Relaxed structures: P4/mmm MnPd(110) on P-6m2 ZrTe(10-11)

4 cells of MnPd(110) on 3 of ZrTe(10-11), with [1-1-1] along [2-1-1-3]; the film is strained by +1.1% and −1.5% in the plane and +0.2% along its normal. The learned potential PET-MAD placed the film on the substrate, for up to three pairs of terminations. DFT then relaxed up to 6 Å on each side of the interface, with the rest of the substrate held and the rest of the film rigid, and the same atoms of each slab alone.

The interface (24 Mn, 24 Pd, 15 Te and 15 Zr atoms), relaxed in r2SCAN+rVV10:
78
Lattice="1.8927 5.0745 0 -9.4635 5.0745 0 0 0 36" pbc="T T F"
Te -5.681 3.917 6.554
Te -1.895 3.917 6.554
Te -7.573 8.992 6.554
Zr 0 1.85 7.304
Zr -5.678 6.924 7.304
Zr -1.893 6.924 7.304
Te -7.57 5.954 9.228
Te -3.785 5.954 9.228
Te 0.001 5.954 9.228
Zr -5.677 3.757 9.54
Zr -1.892 3.757 9.54
Zr -7.57 8.832 9.54
Te -3.785 3.023 11.702
Te 0 3.023 11.702
Te -5.678 8.098 11.702
Zr -7.571 5.913 12.119
Zr -3.785 5.913 12.119
Zr 0 5.913 12.119
Te -0.008 0.071 14.173
Te -5.669 5.165 14.19
Te -1.888 5.182 14.209
Zr -0.025 2.951 14.623
Zr -3.765 2.983 14.681
Zr -5.662 8.04 14.654
Te -7.603 7.248 16.674
Te -1.85 2.247 16.842
Te -3.741 7.319 16.827
Zr 1.847 5.014 17.079
Zr -5.64 5.115 17.099
Zr -1.839 5.107 17.113
Pd -1.12 3.229 19.385
Mn -3.58 4.344 19.441
Mn -8.14 7.075 19.423
Mn -4.994 8.178 19.392
Mn -0.109 5.704 19.451
Pd -2.571 6.85 19.451
Pd -5.918 5.613 19.63
Pd -7.19 9.611 19.612
Mn -2.786 2.503 21.434
Pd -0.406 1.308 21.514
Pd -5.167 3.736 21.523
Mn 0.513 3.81 21.458
Pd -1.856 5.038 21.474
Mn -4.2 6.306 21.507
Mn -7.515 5.072 21.588
Pd -6.557 7.609 21.556
Pd -1.133 3.17 23.522
Mn -3.493 4.41 23.514
Mn -0.184 5.698 23.504
Pd -2.539 6.944 23.528
Mn -8.227 6.971 23.534
Mn -4.912 8.227 23.544
Pd -7.303 9.508 23.541
Pd -5.843 5.685 23.553
Pd -0.419 1.252 25.553
Mn -2.785 2.52 25.553
Pd -5.15 3.789 25.553
Mn 0.528 3.789 25.553
Mn -7.516 5.058 25.553
Pd -1.838 5.058 25.553
Mn -4.204 6.326 25.553
Pd -6.57 7.595 25.553
Pd -1.129 3.155 27.567
Mn -3.494 4.423 27.567
Pd -5.86 5.692 27.567
Mn -0.182 5.692 27.567
Mn -8.226 6.96 27.567
Pd -2.548 6.96 27.567
Mn -4.914 8.229 27.567
Pd -7.28 9.498 27.567
Pd -0.419 1.252 29.581
Mn -2.785 2.52 29.581
Pd -5.15 3.789 29.581
Mn 0.528 3.789 29.581
Mn -7.516 5.058 29.581
Pd -1.838 5.058 29.581
Mn -4.204 6.326 29.581
Pd -6.57 7.595 29.581

The strained slab of P4/mmm MnPd(110) alone (24 Mn and 24 Pd atoms), relaxed in r2SCAN+rVV10:
48
Lattice="1.8927 5.0745 0 -9.4635 5.0745 0 0 0 24" pbc="T T F"
Mn -2.818 4.49 6.911
Mn 0.495 5.758 6.911
Mn -7.549 7.027 6.911
Mn -4.237 8.296 6.911
Pd -0.452 3.22 7.03
Pd -5.184 5.757 7.03
Pd -1.871 7.026 7.03
Pd -6.603 9.563 7.03
Pd 0.259 1.317 8.971
Mn -2.107 2.585 8.959
Pd -4.473 3.854 8.971
Mn 1.205 3.854 8.959
Mn -6.839 5.122 8.959
Pd -1.161 5.122 8.971
Mn -3.527 6.391 8.959
Pd -5.893 7.66 8.971
Pd -0.452 3.22 10.989
Mn -2.817 4.488 10.983
Pd -5.183 5.757 10.989
Mn 0.495 5.757 10.983
Mn -7.549 7.026 10.983
Pd -1.871 7.026 10.989
Mn -4.237 8.294 10.983
Pd -6.603 9.563 10.989
Pd 0.258 1.317 13.007
Mn -2.108 2.586 13.007
Pd -4.473 3.854 13.007
Mn 1.205 3.854 13.007
Mn -6.839 5.123 13.007
Pd -1.161 5.123 13.007
Mn -3.527 6.392 13.007
Pd -5.893 7.66 13.007
Pd -0.452 3.22 15.02
Mn -2.817 4.489 15.02
Pd -5.183 5.757 15.02
Mn 0.495 5.757 15.02
Mn -7.549 7.026 15.02
Pd -1.871 7.026 15.02
Mn -4.237 8.294 15.02
Pd -6.603 9.563 15.02
Pd 0.258 1.317 17.034
Mn -2.108 2.586 17.034
Pd -4.473 3.854 17.034
Mn 1.205 3.854 17.034
Mn -6.839 5.123 17.034
Pd -1.161 5.123 17.034
Mn -3.527 6.392 17.034
Pd -5.893 7.66 17.034
